Relaxed surfaces of Na6SeS5 (P-62m)

Miller indices refer to the conventional cell with roughly a = 7.7 Å, c = 10.2 Å. A slab's termination, or an adsorbate's site, needn't be the most stable one. Unless it was free, the lattice is the bulk crystal's, which may come from another functional.

A (11-20) slab (36 Na, 30 S and 6 Se atoms), relaxed in r2SCAN+rVV10 with the first 24 atoms held:
72
Lattice="10.2308 0 0 0 13.3943 0 0 0 27.7325" pbc="T T F"
Se 1.22 0 12.589
Na 5.115 0 12.589
Se 9.011 0 12.589
S 1.082 4.465 12.589
Na 5.115 4.465 12.589
S 9.149 4.465 12.589
S 1.082 8.93 12.589
Na 5.115 8.93 12.589
S 9.149 8.93 12.589
Na 2.584 6.697 13.81
Na 7.647 6.697 13.81
Na 2.584 2.291 13.912
Na 7.647 2.291 13.912
Na 2.584 11.103 13.912
Na 7.647 11.103 13.912
Na 0 4.423 15.143
Na 0 8.971 15.143
Na 0 0 15.215
S 4.034 0 15.158
S 6.196 0 15.158
S 4.034 4.473 15.172
S 6.196 4.473 15.172
S 4.034 8.921 15.172
S 6.196 8.921 15.172
Na 0 4.397 7.549
Na 0 8.997 7.549
Na 0 0 7.628
S 1.09 2.219 8.735
S 9.141 2.219 8.735
Se 1.233 6.697 8.664
Se 8.998 6.697 8.664
S 1.09 11.175 8.735
S 9.141 11.175 8.735
Na 2.641 0 10.055
Na 7.59 0 10.055
Na 2.607 4.414 10.161
Na 7.624 4.414 10.161
Na 2.607 8.981 10.161
Na 7.624 8.981 10.161
S 4.042 6.697 11.234
S 6.188 6.697 11.234
S 4.042 2.222 11.266
S 6.189 2.222 11.266
Na 0 2.266 11.289
Na 0 6.697 11.319
Na 0 11.129 11.289
S 4.042 11.172 11.266
S 6.189 11.172 11.266
Na 5.115 2.225 16.415
Na 5.115 6.697 16.433
Na 5.115 11.17 16.415
S 1.073 2.223 16.522
S 9.158 2.223 16.522
Se 1.209 6.697 16.531
Se 9.022 6.697 16.531
S 1.073 11.171 16.522
S 9.158 11.171 16.522
Na 2.53 0 17.59
Na 7.701 0 17.59
Na 2.569 4.381 17.642
Na 7.662 4.381 17.642
Na 2.569 9.013 17.642
Na 7.662 9.013 17.642
S 4.027 2.221 18.984
S 6.204 2.221 18.984
S 4.023 6.697 18.983
S 6.207 6.697 18.983
S 4.027 11.173 18.984
S 6.204 11.173 18.984
Na 5.115 0 20.102
Na 5.115 4.468 20.091
Na 5.115 8.926 20.091

A (30-34) slab (84 Na, 70 S and 14 Se atoms), relaxed in r2SCAN+rVV10:
168
Lattice="7.7332 0 0 0 40.7387 0 0 0 26.5155" pbc="T T F"
Se 0.109 6.722 7.203
S 2.415 13.699 7.438
S 0.115 20.561 7.449
S 2.43 0.033 7.533
S 2.432 27.296 7.546
S 0.195 34.102 7.502
Na 2.711 7.438 7.977
Na 2.639 21.17 7.986
Na 7.635 14.314 8.07
Na 7.651 0.667 8.152
Na 7.648 27.944 8.173
Na 2.685 34.741 8.177
Na 1.23 11.273 8.33
Na 1.262 18.017 8.328
Na 1.413 4.303 8.393
Na 1.208 24.834 8.449
Na 1.449 31.622 8.367
Na 1.219 38.346 8.488
Se 0.173 8.584 8.768
S 2.373 15.362 8.803
S 2.38 1.683 8.915
S 0.207 22.193 8.851
S 2.358 28.934 8.942
S 0.205 35.732 8.91
Se 3.892 18.842 9.068
S 3.866 5.328 9.247
S 6.44 12.129 9.219
S 6.457 25.763 9.32
S 3.886 32.559 9.326
S 6.463 39.26 9.351
Na 3.843 13.028 9.645
Na 6.456 6.189 9.656
Na 6.524 19.869 9.696
Na 6.463 33.438 9.685
Na 3.855 26.623 9.756
Na 3.853 40.163 9.776
Na 4.94 2.804 9.95
Na 5.331 9.613 9.994
Na 4.921 16.316 10.016
Na 5.463 23.248 10.001
Na 4.837 29.97 10.074
Na 5.429 36.752 10.116
S 3.902 7.094 10.486
S 6.394 13.868 10.503
Se 3.915 20.788 10.546
S 6.377 0.283 10.597
S 6.406 27.503 10.598
S 3.915 34.301 10.6
S 7.655 3.882 10.825
S 2.645 10.675 10.772
S 7.656 17.494 10.806
Se 7.661 30.945 10.793
S 2.659 24.287 10.867
S 2.667 37.836 10.923
Na 1.259 14.949 11.423
Na 1.176 1.318 11.525
Na 2.478 4.82 11.549
Na 1.348 8.124 11.488
Na 0.073 11.588 11.54
Na 2.493 18.361 11.544
Na 1.272 21.763 11.5
Na 1.345 35.361 11.541
Na 0.084 25.187 11.636
Na 1.293 28.455 11.609
Na 2.545 31.985 11.646
Na 0.083 38.743 11.682
S 2.638 12.366 12.124
S 7.643 5.593 12.153
S 7.664 19.181 12.165
S 2.66 25.958 12.244
Se 7.639 32.859 12.321
S 2.66 39.538 12.261
Se 3.781 2.331 12.526
S 6.524 9.243 12.519
S 3.776 16.022 12.542
S 6.511 22.829 12.587
S 3.785 29.619 12.655
S 6.519 36.4 12.674
Na 5.18 6.757 13.164
Na 3.913 10.093 13.188
Na 5.078 13.45 13.178
Na 6.368 16.914 13.185
Na 5.179 27.078 13.244
Na 6.444 3.304 13.258
Na 5.179 20.269 13.272
Na 3.92 23.673 13.258
Na 6.368 30.432 13.33
Na 5.078 33.896 13.338
Na 3.913 37.254 13.327
Na 5.18 40.59 13.351
S 6.519 10.947 13.841
S 3.785 17.727 13.861
S 6.511 24.518 13.928
Se 3.781 4.277 13.989
S 3.776 31.324 13.973
S 6.524 38.104 13.997
Se 7.639 14.488 14.194
S 2.66 7.808 14.254
S 2.66 21.389 14.271
S 7.643 1.015 14.363
S 7.664 28.166 14.351
S 2.638 34.98 14.391
Na 0.083 8.604 14.834
Na 2.545 15.361 14.869
Na 1.293 18.891 14.906
Na 0.084 22.16 14.88
Na 2.478 1.788 14.966
Na 1.176 5.29 14.99
Na 1.345 11.986 14.975
Na 1.272 25.584 15.016
Na 2.493 28.986 14.972
Na 0.073 35.759 14.975
Na 1.348 39.223 15.028
Na 1.259 32.398 15.092
S 2.667 9.511 15.592
S 2.659 23.06 15.649
S 7.655 2.726 15.69
Se 7.661 16.402 15.722
S 7.656 29.853 15.709
S 2.645 36.671 15.743
S 6.377 6.325 15.918
S 3.915 13.045 15.915
S 6.406 19.844 15.917
Se 3.915 26.559 15.969
S 6.394 33.479 16.012
S 3.902 40.253 16.03
Na 5.429 10.594 16.4
Na 4.837 17.376 16.442
Na 5.463 24.099 16.514
Na 4.921 31.031 16.5
Na 5.331 37.734 16.522
Na 4.94 3.804 16.566
Na 3.853 7.184 16.739
Na 6.463 13.909 16.831
Na 3.855 20.724 16.759
Na 6.524 27.478 16.819
Na 6.456 0.419 16.859
Na 3.843 34.319 16.871
S 6.463 8.087 17.164
S 3.886 14.788 17.189
S 6.457 21.583 17.196
S 3.866 1.28 17.268
S 6.44 35.218 17.296
Se 3.892 28.505 17.448
S 2.38 4.925 17.601
S 0.205 11.614 17.605
S 2.358 18.413 17.573
S 0.207 25.153 17.665
S 2.373 31.985 17.713
Se 0.173 38.763 17.748
Na 1.219 9.001 18.027
Na 1.413 2.305 18.123
Na 1.449 15.725 18.149
Na 1.208 22.512 18.067
Na 1.262 29.33 18.187
Na 1.23 36.074 18.185
Na 2.685 12.605 18.339
Na 7.648 19.403 18.342
Na 7.651 5.941 18.363
Na 7.635 33.033 18.446
Na 2.639 26.176 18.529
Na 2.711 39.908 18.539
S 2.43 6.575 18.983
S 0.195 13.244 19.013
S 2.432 20.051 18.969
S 0.115 26.786 19.067
S 2.415 33.648 19.078
Se 0.109 40.624 19.313

A (0001) slab (48 Na, 40 S and 8 Se atoms), relaxed in r2SCAN+rVV10 with the first 54 atoms held:
96
Lattice="7.7332 0 0 0 13.3943 0 0 0 35.2815" pbc="T T F"
Na 5.088 0 12.578
Na 1.323 2.291 12.578
Na 5.189 4.406 12.578
Na 1.221 6.697 12.578
Na 5.189 8.988 12.578
Na 1.323 11.103 12.578
S 2.568 0 14.028
S 6.449 2.224 14.028
S 2.582 4.473 14.028
S 6.435 6.697 14.028
S 2.582 8.921 14.028
S 6.449 11.17 14.028
Na 0 0 15.109
Na 3.867 2.232 15.109
Na 0 4.465 15.109
Na 3.867 6.697 15.109
Na 0 8.93 15.109
Na 3.867 11.162 15.109
S 2.568 0 16.19
S 6.449 2.224 16.19
S 2.582 4.473 16.19
S 6.435 6.697 16.19
S 2.582 8.921 16.19
S 6.449 11.17 16.19
Na 5.088 0 17.641
Na 1.323 2.291 17.641
Na 5.189 4.406 17.641
Na 1.221 6.697 17.641
Na 5.189 8.988 17.641
Na 1.323 11.103 17.641
Se 0 0 19.005
Se 3.867 6.697 19.005
S 3.867 2.232 19.143
S 0 4.465 19.143
S 0 8.93 19.143
S 3.867 11.162 19.143
Na 2.625 0 20.225
Na 6.42 2.274 20.225
Na 2.554 4.423 20.225
Na 6.492 6.697 20.225
Na 2.554 8.971 20.225
Na 6.42 11.121 20.225
S 3.867 2.232 21.306
S 0 4.465 21.306
S 0 8.93 21.306
S 3.867 11.162 21.306
Se 0 0 21.445
Se 3.867 6.697 21.445
Na 5.088 0 22.809
Na 1.323 2.291 22.809
Na 5.189 4.406 22.809
Na 1.221 6.697 22.809
Na 5.189 8.988 22.809
Na 1.323 11.103 22.809
Na 1.308 2.324 7.966
Na 1.263 6.754 7.965
Na 5.035 13.327 7.96
Se 0.001 13.361 8.604
Se 3.93 6.648 8.731
S 3.814 2.159 8.913
S 0.043 4.494 8.904
S 0.075 8.885 9.011
S 3.922 11.182 9.022
Na 2.645 9.035 9.912
Na 6.48 10.988 9.921
Na 6.327 2.414 9.96
Na 2.672 4.439 10.031
Na 6.433 6.737 9.978
Na 2.53 13.253 10.057
Se 7.627 0.077 11.039
S 3.799 2.149 11.068
S 0.06 4.481 11.058
Se 3.842 6.714 11.173
S 0.072 8.882 11.165
S 3.93 11.197 11.177
S 6.385 2.264 24.222
S 2.621 4.473 24.206
S 2.486 13.347 24.203
S 6.382 6.67 24.332
S 2.679 9.026 24.322
S 6.559 11.089 24.335
Na 3.758 6.698 25.284
Na 0.118 8.776 25.343
Na 3.992 11.334 25.331
Na 7.651 0.111 25.42
Na 3.774 2.148 25.404
Na 0.097 4.4 25.439
S 6.364 2.264 26.377
S 2.607 4.487 26.364
S 2.519 13.374 26.36
S 6.442 6.657 26.488
S 2.646 9.005 26.478
S 6.52 11.062 26.489
Na 5.11 4.417 27.31
Na 5.19 8.883 27.313
Na 1.335 11.219 27.323

A (21-30) slab (60 Na, 50 S and 10 Se atoms), relaxed in r2SCAN+rVV10 with the first 66 atoms held:
120
Lattice="10.2308 0 0 0 20.4601 0 0 0 29.9609" pbc="T T F"
Na 2.584 12.615 11.626
Na 7.647 12.615 11.626
Se 1.22 1.461 12.426
Na 5.115 1.461 12.426
Se 9.011 1.461 12.426
Na 2.584 8.269 12.359
Na 7.647 8.269 12.359
S 4.034 15.1 12.417
S 6.196 15.1 12.417
Na 0 15.111 12.473
Na 0 10.753 13.238
Na 2.584 3.961 13.292
Na 7.647 3.961 13.292
S 4.034 10.71 13.276
S 6.196 10.71 13.276
S 1.082 17.537 13.27
Na 5.115 17.537 13.27
S 9.149 17.537 13.27
Na 0 6.288 14.098
S 4.034 6.342 14.116
S 6.196 6.342 14.116
S 1.082 13.153 14.113
Na 5.115 13.153 14.113
S 9.149 13.153 14.113
Na 2.584 19.922 14.158
Na 7.647 19.922 14.158
S 4.034 1.947 14.948
S 6.196 1.947 14.948
Na 2.584 15.576 14.891
Na 7.647 15.576 14.891
Na 0 1.958 15.004
Se 1.22 8.769 14.957
Na 5.115 8.769 14.957
Se 9.011 8.769 14.957
S 1.082 4.384 15.801
Na 5.115 4.384 15.801
S 9.149 4.384 15.801
Na 2.584 11.268 15.823
Na 7.647 11.268 15.823
S 4.034 18.017 15.807
S 6.196 18.017 15.807
Na 0 18.06 15.77
S 1.082 0 16.645
Na 5.115 0 16.645
S 9.149 0 16.645
Na 0 13.595 16.629
S 4.034 13.649 16.648
S 6.196 13.649 16.648
Na 2.584 6.769 16.689
Na 7.647 6.769 16.689
Na 2.584 2.423 17.422
Na 7.647 2.423 17.422
Na 0 9.265 17.535
S 4.034 9.254 17.479
S 6.196 9.254 17.479
Se 1.22 16.076 17.488
Na 5.115 16.076 17.488
Se 9.011 16.076 17.488
Na 0 4.907 18.301
S 4.034 4.864 18.338
S 6.196 4.864 18.338
S 1.082 11.691 18.332
Na 5.115 11.691 18.332
S 9.149 11.691 18.332
Na 2.584 18.575 18.354
Na 7.647 18.575 18.354
Na 0 0.642 7.543
S 1.08 3.006 8.264
S 9.151 3.006 8.264
Na 0 16.686 8.272
S 1.087 19.044 9.035
S 9.144 19.044 9.035
Na 0 12.166 9.075
Na 2.686 5.119 9.23
Na 7.545 5.119 9.23
Se 1.229 14.626 9.824
Se 9.001 14.626 9.824
Na 2.593 0.995 9.892
Na 7.637 0.995 9.892
S 4.034 7.547 9.905
S 6.196 7.547 9.905
Na 0 7.916 9.972
Na 0 3.458 10.728
S 1.087 10.289 10.721
S 9.144 10.289 10.721
S 4.043 3.302 10.761
S 6.188 3.302 10.761
Na 5.115 9.814 10.833
Na 2.605 17.153 10.865
Na 7.626 17.153 10.865
S 1.083 5.926 11.518
S 9.148 5.926 11.518
Na 5.115 5.714 11.635
Na 0 19.452 11.555
S 4.041 19.486 11.558
S 6.189 19.486 11.558
Na 0 0.8 19.071
Na 5.115 7.328 19.138
Na 2.562 14.011 19.092
Na 7.669 14.011 19.092
S 4.028 0.461 19.166
S 6.202 0.461 19.166
S 1.07 7.38 19.157
S 9.16 7.38 19.157
Na 5.115 2.851 19.889
Na 2.571 9.715 19.898
Na 7.66 9.715 19.898
S 4.026 16.577 20.009
S 6.204 16.577 20.009
Se 1.225 3.056 20.141
Se 9.006 3.056 20.141
Na 2.476 5.655 20.717
Na 7.754 5.655 20.717
S 4.029 12.177 20.842
S 6.202 12.177 20.842
Na 5.115 18.972 20.764
Na 5.115 14.582 21.525
S 4.037 7.792 21.6
S 6.194 7.792 21.6
Na 5.115 10.143 22.361
